Relaxed surfaces of Ba2ZnO3 (Imm2)

Miller indices refer to the conventional cell with roughly a = 4.1 Å, b = 13.4 Å, c = 3.9 Å. A slab's termination, or an adsorbate's site, needn't be the most stable one. Unless it was free, the lattice is the bulk crystal's, which may come from another functional.

A (101) slab (20 Ba, 30 O and 10 Zn atoms), relaxed in r2SCAN with the first 24 atoms held:
60
Lattice="5.6969 0 0 0 13.1674 0 0 0 29.9286" pbc="T T F"
Zn 3.185 0 12.303
Ba 0.37 1.942 12.264
Ba 3.219 4.642 12.264
Zn 0.336 6.584 12.303
Ba 3.219 8.525 12.264
Ba 0.37 11.226 12.264
O 3.071 1.94 12.432
O 0.223 4.643 12.432
O 0.223 8.524 12.432
O 3.071 11.227 12.432
O 4.933 0 13.551
O 2.085 6.584 13.551
Zn 0.695 0 15.129
Ba 3.578 1.942 15.09
Ba 0.729 4.642 15.09
Zn 3.544 6.584 15.129
Ba 0.729 8.525 15.09
Ba 3.578 11.226 15.09
O 0.582 1.94 15.257
O 3.43 4.643 15.257
O 3.43 8.524 15.257
O 0.582 11.227 15.257
O 2.444 0 16.377
O 5.292 6.584 16.377
O 1.217 6.584 8.581
Ba 2.887 1.957 9.444
Ba 0.04 4.619 9.427
Ba 0.04 8.548 9.427
Ba 2.887 11.21 9.444
O 5.482 1.801 9.451
Zn 2.784 6.584 9.517
O 5.482 11.367 9.451
Zn 0.12 0 9.578
O 2.644 4.247 9.793
O 2.644 8.92 9.793
O 4.349 6.584 10.574
O 1.727 0 10.758
Zn 3.88 0 17.868
Ba 3.949 4.591 17.936
Zn 1.056 6.584 17.924
Ba 3.949 8.576 17.936
Ba 1.109 1.926 18.025
O 4.031 1.855 18.015
O 0.97 4.64 18.039
O 0.97 8.527 18.039
Ba 1.109 11.241 18.025
O 4.031 11.313 18.015
O 2.753 6.584 19.183
O 0.134 0 19.707
O 1.716 2.417 20.456
O 1.716 10.751 20.456
Zn 4.209 6.584 20.602
Ba 1.432 4.682 20.735
Ba 1.432 8.485 20.735
Zn 1.619 0 20.795
Ba 4.315 1.98 20.836
O 4.47 4.785 20.795
O 4.47 8.383 20.795
Ba 4.315 11.188 20.836
O 3.166 0 21.721
